Relaxed structures from a DFT study of these cases:
- the reaction ZrCl2* + F* + HCl(g) → ZrCl3* + HF(g) at a top Zr atom (originally bonded to already come out onto the surface, 6.4 Å from its site, and has 6 F) on fluorinated monoclinic ZrO2(-111), with 18.0 F per nm²
- the reaction ZrCl3* + F* → Zr vacancy + ZrFCl3(g) at a top Zr atom (originally bonded to already come out onto the surface, 6.4 Å from its site, and has 6 F) on fluorinated monoclinic ZrO2(-111), with 18.0 F per nm²
- the reaction Zr* + 4 F* → Zr vacancy + ZrF4(g) at a top Zr atom (originally bonded to already come out onto the surface, 6.4 Å from its site, and has 6 F) on fluorinated monoclinic ZrO2(-111), with 18.0 F per nm²
- the reaction Zr* + 4 F* + 3 HCl(g) → Zr vacancy + ZrFCl3(g) + 3 HF(g) at a top Zr atom (originally bonded to already come out onto the surface, 6.4 Å from its site, and has 6 F) on fluorinated monoclinic ZrO2(-111), with 18.0 F per nm²
- the reaction ZrCl2* + F* + SiCl4(g) → ZrCl3* + SiFCl3(g) at a top Zr atom (originally bonded to already come out onto the surface, 6.4 Å from its site, and has 6 F) on fluorinated monoclinic ZrO2(-111), with 18.0 F per nm²
- the reaction Zr* + 4 F* + 3 SiCl4(g) → Zr vacancy + ZrFCl3(g) + 3 SiFCl3(g) at a top Zr atom (originally bonded to already come out onto the surface, 6.4 Å from its site, and has 6 F) on fluorinated monoclinic ZrO2(-111), with 18.0 F per nm²
- a top Zr atom (originally bonded to already come out onto the surface, 6.4 Å from its site, and has 6 F) carrying 2 Cl (the surface has 2 F fewer) on fluorinated monoclinic ZrO2(-111), with 18.0 F per nm²
- a top Zr atom (originally bonded to already come out onto the surface, 6.4 Å from its site, and has 6 F) carrying 3 Cl (the surface has 3 F fewer) on fluorinated monoclinic ZrO2(-111), with 18.0 F per nm²

They can include metastable forms and reference structures, such as a clean host or a free molecule. Learned potentials proposed many of the starting structures, and made any amorphous part.

A slab (Cl3F45O48Zr36), relaxed in r2SCAN+rVV10 with the first 48 atoms held:
132
Lattice="11.9703 0 0 -4.9808 11.1149 0 0 0 30" pbc="T T F"
F 9.416 1.998 6.005
F 3.769 5.708 6.004
F -1.879 9.416 6
F 6.556 1.361 6.582
F 0.907 5.067 6.582
F 7.224 8.771 6.582
F 2.499 2.951 6.812
F 8.819 6.657 6.812
F 3.168 10.36 6.813
F -0.054 2.424 6.918
F 6.268 6.127 6.92
F 0.618 9.832 6.919
F 1.662 0.015 7.116
F 7.983 3.722 7.116
F 2.332 7.427 7.116
F 10.669 0.321 7.457
F 5.018 4.027 7.457
F -0.633 7.733 7.457
Zr 9.733 2.516 7.792
Zr 4.082 6.221 7.793
Zr -1.568 9.925 7.79
O 4.276 0.652 7.855
O -1.375 4.358 7.854
O 4.945 8.062 7.856
Zr 6.382 0.217 8.083
Zr 0.73 3.923 8.081
Zr 7.05 7.628 8.082
Zr 3.832 2.529 8.253
Zr -1.818 6.235 8.253
Zr 4.502 9.94 8.254
F 8.421 0.907 8.529
F 2.77 4.612 8.528
F -2.88 8.319 8.529
Zr 0.496 0.382 8.725
Zr 6.815 4.087 8.724
Zr 1.165 7.793 8.724
F 1.828 2.098 8.913
F 8.149 5.802 8.914
F 2.499 9.507 8.915
O 5.924 2.207 8.965
O 0.273 5.912 8.964
O 6.593 9.617 8.966
O -0.662 2.122 9.224
O 5.658 5.827 9.225
O 0.008 9.533 9.225
O 8.57 3.279 9.473
O 2.92 6.984 9.473
O -2.73 10.69 9.473
O 3.849 2.968 10.203
O -1.825 6.658 10.203
O 4.526 10.365 10.22
O 6.673 0.247 10.53
O 0.976 3.88 10.494
O 7.359 7.661 10.589
O 0.238 0.302 10.83
O 6.555 3.993 10.827
O 0.866 7.721 10.817
Zr 5.572 2.008 11.105
Zr -0.09 5.718 11.121
O 4.24 0.462 11.249
Zr 6.2 9.44 11.189
Zr -0.287 2.35 11.276
O 4.937 7.855 11.261
Zr 0.386 9.767 11.313
O -1.405 4.147 11.357
Zr 6.044 6.068 11.365
O 9.726 1.75 11.519
Zr 8.606 3.544 11.497
Zr 2.949 7.231 11.543
Zr -2.683 10.974 11.524
O 4.123 5.409 11.628
O -1.582 9.154 11.599
Zr 8.457 0.158 11.802
Zr 2.766 3.89 11.793
Zr -2.871 7.574 11.809
O 2.41 9.303 12.033
O 1.755 1.892 12.135
O 8.075 5.582 12.134
O 1.7 5.669 12.13
O 7.352 1.988 12.387
O -3.968 9.439 12.435
O 4.495 2.826 12.67
O -1.19 6.589 12.677
O 5.202 10.366 12.754
F -0.176 2.7 13.368
O 0.442 10.243 13.376
O 6.016 6.388 13.466
O 3.478 7.602 13.578
O 2.705 0.045 13.691
F 8.917 3.756 13.663
O 2.509 3.74 13.946
O 3.053 11.059 13.868
O -3.255 7.439 13.953
F 0.804 7.673 13.965
Zr 2.209 9.185 14.143
F 9.852 1.652 14.303
Zr 1.462 1.786 14.256
O 6.522 3.831 14.285
F 0.189 5.143 14.292
Zr 7.748 5.491 14.267
O 0.244 0.182 14.611
Zr 4.637 3.289 14.566
Zr -1.088 6.923 14.638
F 6.241 8.839 14.59
Zr -3.493 9.478 14.635
Zr 7.7 2.002 14.696
Zr 5.171 10.834 14.818
O -1.431 8.891 14.904
O 5.721 1.458 15.04
Zr -0.599 10.871 14.97
Zr 4.8 7.035 15.05
O 4.087 5.138 15.324
F -2.434 5.582 15.444
F 3.896 9.217 15.429
F 3.315 1.828 15.453
Zr 1.863 5.136 15.54
F 0.942 3.049 15.767
F 6.702 6.165 15.849
F 2.635 7.068 15.841
F 1.043 9.826 15.814
F 8.638 0.651 16.089
F 8.158 3.224 16.123
F -2.41 10.725 16.112
F 0.197 6.458 16.228
F 7.923 8.728 16.431
F 5.851 10.378 16.714
F 5.223 7.776 16.923
F 2.147 4.644 17.323
Zr 6.55 8.959 18.202
Cl 7.534 6.991 19.014
Cl -3.947 10.601 19.005
Cl 4.742 9.291 19.639

A slab (Cl3F45O48Zr36), relaxed in r2SCAN+rVV10 with the first 48 atoms held:
132
Lattice="11.9703 0 0 -4.9808 11.1149 0 0 0 30" pbc="T T F"
F 9.416 1.998 6.005
F 3.769 5.708 6.004
F -1.879 9.416 6
F 6.556 1.361 6.582
F 0.907 5.067 6.582
F 7.224 8.771 6.582
F 2.499 2.951 6.812
F 8.819 6.657 6.812
F 3.168 10.36 6.813
F -0.054 2.424 6.918
F 6.268 6.127 6.92
F 0.618 9.832 6.919
F 1.662 0.015 7.116
F 7.983 3.722 7.116
F 2.332 7.427 7.116
F 10.669 0.321 7.457
F 5.018 4.027 7.457
F -0.633 7.733 7.457
Zr 9.733 2.516 7.792
Zr 4.082 6.221 7.793
Zr -1.568 9.925 7.79
O 4.276 0.652 7.855
O -1.375 4.358 7.854
O 4.945 8.062 7.856
Zr 6.382 0.217 8.083
Zr 0.73 3.923 8.081
Zr 7.05 7.628 8.082
Zr 3.832 2.529 8.253
Zr -1.818 6.235 8.253
Zr 4.502 9.94 8.254
F 8.421 0.907 8.529
F 2.77 4.612 8.528
F -2.88 8.319 8.529
Zr 0.496 0.382 8.725
Zr 6.815 4.087 8.724
Zr 1.165 7.793 8.724
F 1.828 2.098 8.913
F 8.149 5.802 8.914
F 2.499 9.507 8.915
O 5.924 2.207 8.965
O 0.273 5.912 8.964
O 6.593 9.617 8.966
O -0.662 2.122 9.224
O 5.658 5.827 9.225
O 0.008 9.533 9.225
O 8.57 3.279 9.473
O 2.92 6.984 9.473
O -2.73 10.69 9.473
O 3.827 2.943 10.207
O -1.818 6.653 10.202
O 4.528 10.383 10.205
O 6.653 0.233 10.503
O 0.975 3.878 10.505
O 7.351 7.654 10.54
O 0.239 0.301 10.834
O 6.553 3.997 10.829
O 0.876 7.728 10.83
Zr 5.555 2.014 11.087
Zr -0.088 5.716 11.123
Zr 6.223 9.421 11.135
O 4.243 0.472 11.324
Zr -0.291 2.343 11.289
Zr 6.026 6.061 11.333
O 4.943 7.861 11.275
O -1.393 4.136 11.377
Zr 0.385 9.773 11.359
O 4.08 5.428 11.535
Zr 2.944 7.23 11.537
Zr -2.68 10.963 11.543
O 9.718 1.736 11.602
Zr 8.607 3.559 11.56
O -1.584 9.148 11.597
Zr 8.43 0.146 11.762
Zr 2.756 3.906 11.797
Zr -2.873 7.56 11.783
O 2.443 9.331 12.035
O 8.064 5.619 12.089
O 1.757 1.893 12.155
O 1.685 5.674 12.154
O 7.287 1.945 12.335
O -3.984 9.398 12.4
O 4.574 2.996 12.666
O -1.187 6.592 12.677
O 5.197 10.344 12.692
F -0.276 2.499 13.41
O 5.924 6.183 13.446
O 0.469 10.139 13.429
O 3.477 7.582 13.573
O 8.745 3.697 13.687
O -2.295 11.091 13.693
O 2.462 3.732 13.935
O -3.255 7.403 13.931
O 8.131 0.028 13.951
F 0.814 7.585 14.023
Zr 2.186 9.161 14.143
Zr 7.738 5.447 14.211
Zr 1.475 1.713 14.26
F 0.104 5.059 14.314
O 0.217 0.098 14.494
Zr 7.777 2.097 14.54
F 6.21 8.743 14.5
F 5.657 1.373 14.612
Zr 4.577 3.339 14.579
Zr -1.121 6.87 14.647
Zr -3.526 9.43 14.607
Zr 5.231 10.736 14.678
O 6.512 3.776 14.778
F 9.831 1.592 15.006
O -1.487 8.827 15.047
Zr 4.773 6.992 15.054
Zr -0.658 10.724 15.194
F 3.373 1.83 15.376
O 4.015 5.123 15.35
F 3.892 9.243 15.414
Zr 1.8 5.124 15.546
F -2.487 5.569 15.489
F 0.961 2.968 15.77
F 6.708 6.247 15.793
F 2.621 7.049 15.844
F 1.118 9.64 15.812
F -2.664 10.779 16.038
F 0.162 6.404 16.244
F 7.636 1.789 16.412
F 7.81 8.734 16.405
F 5.759 10.402 16.641
F 4.736 0.292 16.915
F 5.167 7.769 16.904
F 2.075 4.628 17.324
Zr 6.469 9.003 18.181
Cl -4.039 10.652 18.963
Cl 7.414 7.054 19.07
Cl 4.599 9.396 19.52

A slab (Cl3F45O48Zr36), relaxed in r2SCAN+rVV10 with the first 48 atoms held:
132
Lattice="11.9703 0 0 -4.9808 11.1149 0 0 0 30" pbc="T T F"
F 9.416 1.998 6.005
F 3.769 5.708 6.004
F -1.879 9.416 6
F 6.556 1.361 6.582
F 0.907 5.067 6.582
F 7.224 8.771 6.582
F 2.499 2.951 6.812
F 8.819 6.657 6.812
F 3.168 10.36 6.813
F -0.054 2.424 6.918
F 6.268 6.127 6.92
F 0.618 9.832 6.919
F 1.662 0.015 7.116
F 7.983 3.722 7.116
F 2.332 7.427 7.116
F 10.669 0.321 7.457
F 5.018 4.027 7.457
F -0.633 7.733 7.457
Zr 9.733 2.516 7.792
Zr 4.082 6.221 7.793
Zr -1.568 9.925 7.79
O 4.276 0.652 7.855
O -1.375 4.358 7.854
O 4.945 8.062 7.856
Zr 6.382 0.217 8.083
Zr 0.73 3.923 8.081
Zr 7.05 7.628 8.082
Zr 3.832 2.529 8.253
Zr -1.818 6.235 8.253
Zr 4.502 9.94 8.254
F 8.421 0.907 8.529
F 2.77 4.612 8.528
F -2.88 8.319 8.529
Zr 0.496 0.382 8.725
Zr 6.815 4.087 8.724
Zr 1.165 7.793 8.724
F 1.828 2.098 8.913
F 8.149 5.802 8.914
F 2.499 9.507 8.915
O 5.924 2.207 8.965
O 0.273 5.912 8.964
O 6.593 9.617 8.966
O -0.662 2.122 9.224
O 5.658 5.827 9.225
O 0.008 9.533 9.225
O 8.57 3.279 9.473
O 2.92 6.984 9.473
O -2.73 10.69 9.473
O 3.829 2.952 10.21
O -1.813 6.646 10.204
O 4.529 10.388 10.198
O 6.65 0.237 10.499
O 0.983 3.902 10.507
O 7.343 7.649 10.53
O 0.228 0.295 10.833
O 6.55 4.001 10.832
O 0.885 7.717 10.835
Zr 5.547 2.021 11.093
Zr -0.086 5.721 11.133
Zr 6.222 9.42 11.131
O 4.251 0.472 11.33
Zr -0.274 2.341 11.297
Zr 6.028 6.062 11.329
O 4.931 7.862 11.271
O -1.385 4.142 11.387
Zr 0.382 9.771 11.351
O 4.073 5.424 11.55
Zr 2.951 7.224 11.536
Zr -2.686 10.977 11.546
O 9.724 1.739 11.612
Zr 8.613 3.562 11.557
O -1.581 9.149 11.576
Zr 8.43 0.155 11.746
Zr 2.74 3.884 11.807
Zr -2.867 7.565 11.772
O 2.451 9.33 12.029
O 1.768 1.901 12.11
O 8.08 5.617 12.077
O 1.679 5.667 12.233
O 7.28 1.954 12.325
O -3.974 9.384 12.372
O 4.54 2.995 12.694
O -1.159 6.635 12.685
O 5.167 10.323 12.681
F -0.256 2.498 13.398
O 5.973 6.265 13.423
O 0.462 10.075 13.429
O 3.437 7.552 13.596
O 8.725 3.701 13.685
O -2.267 11.074 13.676
O 8.116 0.046 13.934
O -3.249 7.403 13.926
O 2.385 3.722 13.982
F 0.898 7.483 14.106
Zr 2.211 9.198 14.132
Zr 7.73 5.447 14.199
Zr 1.477 1.686 14.328
F 0.022 5.036 14.337
O 0.22 0.04 14.352
Zr 7.743 2.106 14.53
F 6.244 8.754 14.476
F 5.638 1.364 14.591
Zr 4.528 3.378 14.602
Zr -3.523 9.433 14.579
Zr -1.17 6.879 14.666
Zr 5.259 10.8 14.651
O 6.477 3.791 14.763
F 9.806 1.629 14.986
Zr 4.854 7.096 15.047
O -1.485 8.837 15.061
O 4.041 5.243 15.184
Zr 1.852 5.497 15.178
Zr -0.661 10.729 15.188
F 3.387 1.843 15.402
F 3.963 9.281 15.363
F 9.449 5.576 15.505
F 6.714 6.251 15.797
F 1.151 9.677 15.8
F 0.684 2.318 15.924
F 2.746 7.208 15.956
F -2.705 10.828 15.991
F 0.164 6.52 16.21
F 7.604 1.788 16.401
F 7.836 8.753 16.396
F 5.823 10.465 16.595
F 1.912 4.5 16.75
F 4.696 0.249 16.932
F 5.242 7.844 16.908
Zr 6.524 9.098 18.178
Cl -3.976 10.745 18.936
Cl 7.428 7.153 19.118
Cl 4.63 9.546 19.467
